Relaxed structures: I-42d AgInTe2(110) on P63/mmc MoTe2(0001)

2 cells of AgInTe2(110) on 11 of MoTe2(0001), with [1-10] along [5-4-10]; the film is strained by +4.1% and −1.4% in the plane and −1.1% along its normal. The learned potential PET-MAD placed the film on the substrate, for up to three pairs of terminations. DFT then relaxed up to 6 Å on each side of the interface, with the rest of the substrate held and the rest of the film rigid, and the same atoms of each slab alone.

The strained slab of I-42d AgInTe2(110) alone (20 Ag, 20 In and 40 Te atoms), relaxed in r2SCAN+rVV10:
80
Lattice="-1.7729 9.2123 0 -12.4104 -3.0708 0 0 0 34.56" pbc="T T F"
Te -1.55 3.307 6.644
Te -8.642 6.377 6.644
Te -7.762 1.738 7.065
Te -2.443 7.88 7.064
In -6.149 -0.454 7.699
In -13.241 2.618 7.698
Ag -12.496 -1.74 7.806
Ag -7.178 4.4 7.807
Ag -2.715 2.839 9.091
Ag -9.807 5.909 9.092
Te -10.227 -1.411 9.342
Te -4.908 4.731 9.342
Te -4.081 0.3 9.384
In -9.296 1.274 9.365
Te -11.172 3.37 9.384
In -3.977 7.417 9.364
In -11.878 -1.827 11.585
Ag -5.69 -0.328 11.6
Te -7.64 1.678 11.624
Ag -12.782 2.743 11.6
Te -1.461 3.228 11.573
In -6.559 4.315 11.585
Te -8.553 6.299 11.573
Te -2.321 7.82 11.624
Te -4.095 0.145 13.844
Te -11.187 3.216 13.844
Te -10.325 -1.378 13.892
Ag -9.237 1.21 13.866
In -3.013 2.781 13.88
Te -5.006 4.764 13.892
In -10.104 5.852 13.88
Ag -3.918 7.352 13.866
Ag -11.895 -1.864 16.145
In -5.673 -0.292 16.129
Te -7.666 1.693 16.118
In -12.764 2.779 16.129
Ag -6.577 4.278 16.145
Te -2.347 7.834 16.118
Te -1.435 3.214 16.168
Te -8.526 6.285 16.168
Te -10.3 -1.391 18.388
Te -4.12 0.158 18.436
In -9.218 1.246 18.425
Ag -3.032 2.745 18.41
Te -11.212 3.229 18.436
Te -4.982 4.751 18.388
Ag -10.123 5.816 18.41
In -3.899 7.387 18.425
In -11.878 -1.827 20.674
Ag -5.69 -0.328 20.689
Te -7.64 1.678 20.713
Ag -12.782 2.743 20.689
Te -1.461 3.228 20.663
In -6.559 4.315 20.674
Te -8.553 6.299 20.663
Te -2.321 7.82 20.713
Te -4.095 0.145 22.933
Te -11.187 3.216 22.933
Te -10.325 -1.378 22.981
Ag -9.237 1.21 22.955
In -3.013 2.781 22.969
Te -5.006 4.764 22.981
In -10.104 5.852 22.969
Ag -3.918 7.352 22.955
In -5.765 -0.258 25.172
Te -7.624 1.839 25.174
In -12.856 2.813 25.172
Te -1.361 3.204 25.21
Te -8.452 6.275 25.21
Te -2.305 7.981 25.174
Ag -11.561 -1.731 25.475
Ag -6.242 4.41 25.475
Ag -3.642 2.903 26.736
Ag -10.733 5.974 26.736
In -9.707 1.08 26.844
In -4.388 7.222 26.844
Te -4.23 0.197 27.47
Te -11.322 3.268 27.47
Te -10.424 -1.277 27.955
Te -5.106 4.865 27.955
